Relaxed structures: amorphous P13Te87

A learned potential made each cell by melting and quenching, and DFT then relaxed it at 0 K.

A cell of the glass, with its volume free (P14Te90), relaxed in r2SCAN+rVV10:
104
Lattice="15.332 0 0 0 15.332 0 0 0 15.332" pbc="T T T"
Te 12.917 8.721 0.318
Te 5.904 3.944 0.537
Te 6.216 1.092 0.633
Te 12.29 13.055 0.694
Te 12.573 0.584 0.846
Te 10.222 9.331 0.846
Te 12.452 4.448 0.861
Te 8.964 0.912 1.038
Te 0.834 11.314 1.181
P 6.125 13.401 1.158
P 7.503 10.466 1.518
Te 1.366 0.314 1.945
Te 9.816 4.858 2.041
P 4.122 10.619 2.341
Te 8.293 12.738 2.339
P 4.364 12.839 2.42
Te 5.917 7.441 2.495
Te 2.548 5.168 2.672
Te 13.983 12.322 2.682
Te 0.718 8.1 2.763
Te 3.952 2.745 2.989
P 6.072 9.892 3.072
Te 0.064 2.177 3.472
Te 12.903 0.908 3.58
Te 6.476 3.616 3.727
Te 12.673 7.866 3.698
Te 9.322 0.784 3.779
Te 13.948 5.348 3.891
Te 10.588 10.56 4.048
Te 10.151 7.061 4.521
Te 9.927 3.453 4.575
Te 5.442 13.161 4.66
Te 2.689 8.358 4.876
Te 11.588 12.942 4.922
Te 1.055 14.037 4.87
Te 3.41 5.709 5.369
Te 3.037 12.417 5.879
Te 12.659 4.103 6.006
Te 7.116 8.842 6.402
Te 6.587 2.831 6.514
Te 14.375 10.59 6.532
Te 9.278 12.977 6.612
Te 3.911 2.056 6.715
Te 10.304 8.824 6.829
Te 0.71 0.769 6.879
Te 6.939 6.071 6.901
Te 0.085 4.469 7.243
Te 9.615 0.301 7.422
Te 13.081 8.31 7.499
Te 3.319 9.333 7.692
P 13.081 14.478 7.986
Te 4.672 14.955 8.084
Te 3.633 6.497 8.446
Te 6.501 12.085 8.422
P 1.222 14.21 8.449
Te 0.78 6.848 8.48
Te 9.345 6.069 8.658
P 12.379 12.381 8.777
Te 0.467 10.853 8.922
P 11.447 0.059 9.162
Te 9.182 3.355 9.309
Te 7.137 9.405 9.259
Te 15.224 2.754 9.482
Te 12.131 3.029 9.597
P 14.65 14.276 9.569
Te 6.769 0.528 9.711
Te 3.688 3.632 9.667
Te 12.406 5.815 9.912
P 10.798 13.371 9.995
P 14.069 12.248 10.23
Te 10.699 10.29 10.258
Te 2.535 15.204 10.338
Te 4.127 10.116 10.544
Te 13.137 9.04 11.025
Te 7.357 12.906 11.024
Te 6.698 7.003 11.546
Te 15.255 0.275 11.646
Te 6.377 4.149 11.812
Te 3.883 7.553 11.813
Te 1.671 10.656 12.009
Te 0.779 7.963 12.109
P 11.601 13.362 12.065
Te 7.204 10.311 12.156
Te 3.204 4.429 12.348
Te 6.13 1.044 12.389
Te 0.301 4.6 12.357
Te 9.25 0.899 12.474
Te 12.179 6.474 12.638
Te 12.109 0.427 12.661
Te 9.991 10.262 13.065
Te 9.42 13.43 13.371
Te 13.185 10.473 13.525
Te 3.08 1.373 13.614
Te 11.82 3.775 13.594
Te 8.146 4.033 14.118
Te 3.385 13.888 14.243
Te 0.749 13.085 14.367
Te 0.572 1.608 14.86
Te 9.176 6.776 14.921
Te 0.663 4.974 15.131
Te 6.516 7.64 15.142
Te 1.141 7.833 15.18
Te 4.269 10.441 15.185
P 6.479 11.61 15.245

A cell of the glass, with its volume free (P12Te85), relaxed in r2SCAN+rVV10:
97
Lattice="15.059 0 0 0 15.059 0 0 0 15.059" pbc="T T T"
Te 6.458 9.161 0.123
Te 3.617 7.752 0.215
Te 7.501 2.503 0.537
Te 3.994 1.071 0.575
Te 5.103 5.452 0.687
Te 13.308 13.3 0.699
Te 9.323 6.605 0.877
Te 1.455 1.627 1.535
Te 13.004 3.563 1.475
Te 5.913 11.593 1.457
Te 12.988 6.848 1.774
Te 13.233 9.687 2.029
Te 10.298 12.679 2.05
Te 10.633 0.448 2.497
Te 6.965 6.657 2.451
Te 1.546 4.266 2.666
Te 4.991 14.587 2.784
Te 7.906 0.909 2.914
Te 1.841 7.613 2.901
Te 10.731 3.676 3.177
Te 2.763 10.393 3.305
Te 14.23 13.242 3.357
Te 7.912 11.299 3.584
Te 10.861 7.187 3.963
Te 2.692 13.353 4.136
Te 4.29 6.606 4.535
Te 13.238 0.559 4.587
Te 7.435 3.925 4.606
Te 12.301 9.447 4.697
P 0.595 10.335 4.701
P 0.361 8.172 5.082
Te 12.903 3.772 5.179
Te 6.139 9.686 5.226
Te 10.37 11.9 5.422
Te 0.842 1.015 5.507
Te 2.51 4.607 5.849
Te 4.965 13.337 5.85
Te 4.812 1.055 6.105
Te 9.413 14.589 6.106
Te 6.353 5.761 6.41
P 2.07 8.106 6.472
Te 8.98 2.671 6.614
Te 8.004 8.2 6.613
P 1.385 11.244 6.571
Te 11.54 5.644 6.842
Te 0.158 3.161 7.131
Te 14.313 12.445 7.296
P 1.599 6.245 7.563
P 1.378 9.546 8.037
Te 12.734 8.583 8.054
P 7.887 14.335 8.067
P 4.418 7.967 8.224
Te 9.726 10.631 8.205
Te 7.24 11.941 8.193
Te 12.817 0.381 8.529
Te 1.947 14.556 8.488
Te 4.133 1.296 8.749
Te 7.458 3.271 8.78
P 3.464 9.854 8.833
P 3.265 6.278 9.057
Te 12.587 4.614 9.266
Te 13.356 10.977 9.426
Te 11.015 2.192 9.49
Te 6.395 8.319 9.694
Te 10.754 7.329 10.176
Te 9.315 14.552 10.15
Te 1.18 2.634 10.38
Te 4.911 12.857 10.675
Te 1.743 7.332 10.785
Te 9.309 9.589 10.938
P 3.032 9.435 10.969
Te 13.964 14.495 10.951
Te 2.229 13.586 11.108
Te 7.309 1.067 11.25
Te 5.835 4.595 11.556
Te 9.482 5.12 11.732
P 4.911 8.601 11.778
Te 14.264 3.505 12.06
Te 2.951 1.644 12.325
Te 0.132 10.529 12.313
Te 12.943 7.119 12.465
Te 12.749 1.092 12.771
Te 5.819 10.697 12.812
Te 6.099 14.185 12.816
Te 11.486 13.222 12.961
Te 3.514 4.342 13.063
Te 12.652 9.807 13.09
Te 7.463 6.028 13.409
Te 9.703 2.015 14.088
Te 11.404 4.238 14.211
Te 0.391 14.397 14.29
Te 9.246 12.621 14.508
Te 14.934 7.005 14.62
Te 2.642 12.81 14.825
Te 9.41 9.293 14.944
Te 1.328 10.373 14.869
Te 0.712 4.234 14.981

A cell of the glass, with its volume free (P14Te90), relaxed in r2SCAN+rVV10:
104
Lattice="15.3575 0 0 0 15.3575 0 0 0 15.3575" pbc="T T T"
Te 12.693 13.692 0.037
Te 8.448 13.879 0.155
Te 6.066 5.312 0.262
Te 14.212 1.841 0.501
Te 2.054 4.783 0.481
Te 14.51 10.195 0.805
Te 5.111 14.862 0.86
P 12.771 6.935 1.244
Te 4.103 10.716 1.341
Te 8.798 7.352 1.373
Te 1.055 13.718 1.414
Te 1.991 2.075 1.819
Te 4.126 5.438 2.219
Te 8.007 11.795 2.393
P 13.247 8.71 2.478
Te 1.971 9.173 2.47
P 11.499 5.671 2.604
P 11.35 9.911 2.707
Te 3.584 13.333 2.742
Te 11.611 13.691 2.785
Te 5.089 1.493 2.852
Te 11.415 2.417 3.438
P 13.04 4.318 3.545
P 9.776 8.546 3.458
Te 13.344 0.328 3.59
Te 7.843 1.008 3.577
Te 15.228 7.047 3.831
Te 5.783 9.912 3.77
Te 7.32 5.555 3.917
Te 14.711 12.47 3.892
Te 0.898 2.546 4.332
P 11.124 7.005 4.343
Te 3.568 8.335 4.636
Te 7.81 13.816 4.669
Te 1.712 5.086 5.016
Te 11.584 10.209 5.203
Te 1.788 11.963 5.215
Te 9.688 5.265 5.457
Te 10.657 13.46 5.828
Te 2.138 14.621 5.902
Te 4.859 2.867 5.964
Te 12.895 5.048 6.028
Te 5.516 5.619 6.083
Te 7.041 8.6 6.15
Te 14.746 8.656 6.121
Te 13.437 12.354 6.537
Te 7.422 2.072 6.593
Te 5.16 11.951 6.767
Te 13.53 2.387 6.882
Te 10.603 0.535 7.427
Te 1.661 7.645 7.391
Te 15.085 14.728 7.576
P 6.162 10.027 7.981
Te 10.844 8.645 8.142
Te 1.284 1.82 8.381
Te 0.536 5.274 8.592
Te 3.631 5.2 8.912
Te 8.459 14.866 8.933
Te 5.377 13.467 9.04
Te 2.435 10.325 9.149
Te 9.22 10.686 9.097
Te 10.303 5.662 9.17
P 4.601 9.005 9.236
Te 6.483 5.437 9.277
Te 7.181 2.724 9.491
Te 13.303 3.04 9.587
P 11.215 12.191 9.615
Te 3.585 1.141 9.694
Te 13.186 9.173 9.699
Te 10.493 2.903 9.839
Te 13.041 14.59 9.827
P 5.802 10.229 10.644
Te 3.162 12.646 10.614
P 14.799 13.071 10.811
Te 9.696 13.622 11.125
Te 0.344 6.297 11.166
Te 7.715 8.666 11.17
P 11.935 10.818 11.202
Te 3.158 6.372 11.706
Te 10.649 6.708 11.757
Te 2.778 2.323 12.073
Te 6.343 6.32 12.088
Te 15.292 9.996 12.113
Te 15.055 15.24 12.098
P 13.589 11.878 12.264
Te 5.96 0.27 12.527
Te 13.072 4.98 12.752
Te 4.357 10.435 12.765
Te 8.575 0.555 13.278
Te 8.96 4.802 13.324
Te 2.212 15.151 13.391
Te 5.219 2.821 13.723
Te 15.2 3.202 13.654
Te 6.43 12.221 13.89
Te 14.108 8.316 14.009
Te 2.312 7.419 14.363
Te 10.526 12.304 14.393
Te 1.306 12.229 14.523
Te 11.739 1.089 14.695
Te 11.292 4.01 14.729
Te 5.055 8.409 14.831
Te 11.018 7.997 15.115
Te 7.704 9.985 15.246
Te 7.685 2.878 15.345

A cell of the glass, with its volume free (P12Te85), relaxed in r2SCAN+rVV10:
97
Lattice="15.0067 0 0 0 15.0067 0 0 0 15.0067" pbc="T T T"
Te 6.704 3.946 0.499
Te 8.914 7.683 0.722
Te 5.467 14.019 0.718
Te 1.57 4.767 0.92
Te 4.539 7.851 0.913
Te 12.987 11.574 1.184
Te 1.326 14.358 1.252
Te 9.28 1.052 1.749
Te 8.841 12.055 1.684
Te 13.035 1.949 1.994
Te 10.854 3.908 2.045
P 11.57 14.971 2.134
Te 3.99 2.868 2.391
Te 8.075 5.493 2.442
Te 12.49 6.202 2.48
Te 1.189 10.797 2.563
Te 3.06 6.577 2.912
Te 3.994 10.812 2.915
Te 5.606 0.643 3.035
Te 11.025 11.069 3.141
Te 1.696 1.811 3.53
Te 7.323 9.678 3.494
Te 0.415 8.142 3.557
Te 7.83 13.577 4.069
Te 14.273 5.293 4.346
P 6.148 7.759 4.625
Te 11.595 14.256 4.588
Te 2.884 14.135 4.667
Te 9.572 7.192 4.835
Te 14.992 13.813 4.78
Te 9.021 2.328 4.895
Te 13.29 9.48 5.016
P 5.514 5.034 5.495
Te 3.84 11.544 5.569
P 4.315 8.433 5.738
Te 11.595 1.757 5.785
Te 8.215 11.297 5.77
Te 1.945 3.366 6.198
P 3.743 6.271 6.186
Te 7.449 0.42 6.399
Te 0.335 10.753 6.419
P 7.34 7.72 6.478
Te 4.606 2.873 6.595
Te 10.609 5.319 6.56
Te 13.181 6.56 7.039
Te 14.72 0.365 7.067
P 6.791 5.636 7.25
Te 1.231 8.249 7.272
Te 9.799 13.472 7.539
P 5.43 8.766 7.666
Te 2.788 14.484 7.806
P 4.978 6.683 8.029
Te 9.773 9.371 7.966
Te 11.737 11.437 8.078
Te 5.455 13.481 8.125
Te 13.77 4.01 8.349
Te 1.431 4.914 8.685
Te 13.506 13.87 9.223
Te 10.758 3.525 9.516
Te 12.877 8.185 9.581
Te 2.509 9.363 9.663
Te 8.275 1.904 9.811
Te 0.585 11.747 9.807
Te 8.235 6.309 10.212
Te 8.469 10.47 10.233
Te 9.43 14.401 10.256
Te 4.147 6.321 10.392
Te 14.796 1.435 10.555
Te 2.311 14.482 10.63
Te 6.008 14.866 10.56
Te 6.299 4.467 10.862
Te 14.47 6.346 10.91
Te 3.942 1.761 10.982
Te 11.941 1.861 11.412
Te 1.306 3.605 11.682
P 9.843 9.054 11.77
Te 12.052 12.649 11.801
Te 13.999 10.575 12.124
Te 3.574 10.958 12.069
P 8.238 7.619 12.358
Te 1.127 7.851 12.575
Te 11.496 6.052 12.839
Te 5.681 9.222 12.764
Te 7.207 11.551 13.09
P 9.124 6.171 13.733
Te 12.708 14.576 13.703
Te 12.007 3.521 13.775
Te 6.662 0.715 13.881
Te 9.351 0.035 14.012
Te 9.665 10.376 13.977
Te 5.123 5.798 14.139
Te 0.361 12.674 14.09
Te 0.657 2.443 14.199
Te 2.921 0.764 14.514
Te 12.616 9.298 14.627
Te 2.258 10.654 14.68
Te 14.957 6.771 14.953

A cell of the glass, with its volume free (P14Te89), relaxed in r2SCAN+rVV10:
103
Lattice="15.2324 0 0 0 15.2324 0 0 0 15.2324" pbc="T T T"
Te 4.752 9.111 0.015
Te 10.096 11.957 0.165
Te 1.964 12.489 0.257
Te 9.901 0.01 0.751
Te 2.586 3.754 0.787
Te 12.906 8.62 0.83
Te 4.692 13.318 0.755
Te 3.606 1.045 0.962
Te 8.402 3.722 1.039
Te 13.669 12.208 1.055
Te 0.39 8.296 1.284
Te 13.864 15.012 1.256
Te 4.963 5.09 1.36
Te 7.232 0.127 1.584
Te 8.879 9.484 1.696
Te 14.003 3.522 1.99
Te 10.295 5.493 2.015
Te 3.661 7.999 2.485
Te 2.409 10.55 2.845
Te 12.03 1.961 3.11
Te 7.703 7.269 3.245
Te 0.745 14.955 3.334
Te 4.447 12.443 3.512
Te 5.56 3.28 3.705
Te 14.185 11.515 3.798
Te 7.923 12.85 3.752
Te 12.915 7.594 4.032
Te 10.579 13.686 4.076
Te 2.31 3.402 4.271
Te 11.82 10.152 4.331
Te 10.626 3.946 4.488
Te 14.881 4.308 4.542
Te 6.066 9.188 4.535
Te 1.88 8.408 5.215
Te 3.256 14.85 5.194
Te 14.035 14.313 5.272
Te 5.179 5.419 5.423
Te 8.008 1.566 5.513
Te 8.115 10.665 5.604
Te 7.804 5.803 6.302
Te 1.842 12.525 6.524
Te 11.13 12.665 6.633
Te 7.022 14.495 6.601
Te 2.413 1.896 6.7
Te 1.45 6.085 6.681
Te 10.568 1.631 6.868
Te 13.253 7.476 6.921
Te 15.156 10.259 6.992
Te 13.999 1.333 7.096
Te 13.078 4.87 7.811
Te 4.884 3.425 7.918
P 4.394 7.415 8.042
Te 10.436 8.881 8.066
Te 10.343 4.945 8.429
P 5.161 10.465 8.355
Te 10.452 14.672 8.571
P 6.305 8.456 8.656
P 3.314 9.3 8.716
Te 13.212 11.426 8.765
Te 7.011 5.146 8.948
Te 8.665 10.777 9.139
Te 2.859 12.539 9.095
Te 14.56 14.711 9.161
Te 7.276 0.097 9.3
Te 1.245 6.502 9.481
Te 2.141 0.249 9.61
P 3.741 6.501 9.957
Te 4.948 1.503 10.052
Te 14.614 9.396 10.117
Te 1.214 2.972 10.178
Te 10.472 7.118 10.209
P 5.93 10.848 10.446
P 3.723 8.58 10.822
P 5.93 8.667 10.863
Te 11.07 2.825 10.973
Te 10.445 11.852 11.012
Te 14.027 1.428 11.543
Te 8.352 3.528 11.685
Te 0.432 12.58 11.672
P 10.119 0.686 11.944
Te 4.064 11.548 12.044
Te 5.035 3.853 12.447
Te 14.053 5.726 12.395
Te 7.773 13.392 12.377
Te 2.186 3.282 12.842
Te 13.517 9.27 12.826
Te 10.417 9.384 12.768
Te 5.066 14.107 12.852
Te 13.181 12.119 12.99
Te 1.561 6.475 13.057
P 7.797 10.028 13.324
Te 12.1 0.002 13.354
P 8.732 1.73 13.407
Te 1.417 14.425 13.516
Te 7.894 6.548 13.727
Te 14.353 3.346 13.757
Te 4.722 6.425 13.845
Te 1.456 9.151 14.072
Te 10.603 6.927 14.448
P 7.821 11.914 14.419
Te 6.026 1.643 14.569
P 10.095 2.435 15.005
P 7.42 8.754 14.995

A cell of the glass, with its volume free (P12Te85), relaxed in r2SCAN+rVV10:
97
Lattice="15.0721 0 0 0 15.0721 0 0 0 15.0721" pbc="T T T"
Te 11.538 0.587 0.261
Te 1.317 0.917 0.595
Te 3.529 3.7 0.61
Te 10.748 12.031 0.703
Te 2.051 11.528 0.761
Te 13.443 12.528 1.194
Te 5.645 5.539 1.302
Te 5.268 1.041 1.4
Te 14.768 9.974 1.522
Te 1.833 7.533 1.838
Te 14.582 3.14 2.08
Te 8.218 7.341 2.054
Te 13.097 6.129 2.214
Te 6.545 9.699 2.24
Te 10.212 4.524 2.444
Te 12.024 8.706 2.381
Te 7.722 3.116 2.482
Te 9.426 12.672 3.012
Te 13.347 0.849 3.341
Te 2.486 0.659 3.399
Te 8.836 0.75 3.545
Te 4.561 6.304 3.8
Te 5.689 12.663 3.839
Te 1.65 3.276 3.941
Te 0.182 6.583 3.903
P 0.357 12.568 4.381
Te 12.913 12.861 4.443
P 2.848 10.356 4.499
P 3.275 12.544 4.452
Te 8.498 7.428 4.942
P 0.596 10.386 4.902
Te 9.727 10.655 5.024
Te 6.378 0.364 5.083
Te 10.035 5.051 5.142
Te 11.621 1.998 5.164
P 6.163 5.1 5.336
Te 2.718 7.569 6.099
Te 3.489 0.452 6.329
P 4.883 3.643 6.511
Te 13.435 3.684 6.53
Te 5.936 9.728 6.527
P 0.773 13.026 6.532
P 3.427 9.954 6.649
P 3.015 13.063 6.59
Te 9.707 12.856 6.731
Te 0.417 1.917 6.888
Te 7.062 2.464 7.046
P 6.129 6.415 7.142
P 0.695 10.865 7.118
Te 6.415 12.416 7.097
Te 12.499 13.49 7.186
Te 13.868 7.562 7.272
Te 13.295 10.437 7.589
Te 8.227 5.5 8.222
Te 2.465 5.761 8.178
P 4.857 4.945 8.314
Te 9.933 8.936 8.276
Te 10.834 2.115 8.708
Te 14.656 0.628 9.301
Te 12.442 6.666 9.421
Te 9.131 15.049 9.367
Te 6.599 1.221 9.7
Te 3.537 2.368 9.72
Te 10.067 11.231 9.804
Te 6.941 12.054 9.858
Te 2.184 15.01 10.03
Te 3.114 10.255 10.078
Te 8.587 7.487 10.285
Te 5.246 8.5 10.258
Te 14.467 5.164 10.749
Te 13.991 10.229 10.721
Te 12.404 2.511 11.01
Te 1.149 7.396 10.955
Te 4.442 12.447 11.203
Te 9.93 3.84 11.372
Te 12.591 12.349 11.811
Te 9.435 9.769 12.137
Te 4.196 6.869 12.357
Te 6.42 0.044 12.584
Te 3.779 2.955 12.576
Te 14.639 14.134 12.635
Te 10.572 15.021 12.734
Te 6.565 5.434 12.899
Te 1.05 3.03 12.954
Te 14.965 8.75 13.074
Te 1.557 12.333 13.11
Te 8.481 13.293 13.127
Te 12.72 6.794 13.404
Te 10.382 4.839 14.032
Te 8.454 7.226 13.978
Te 3.401 9.249 14.28
Te 12.702 2.948 14.45
Te 11.336 8.89 14.547
Te 7.277 1.876 14.637
Te 5.952 10.281 14.731
Te 3.603 14.725 14.697
Te 1.356 5.398 14.886
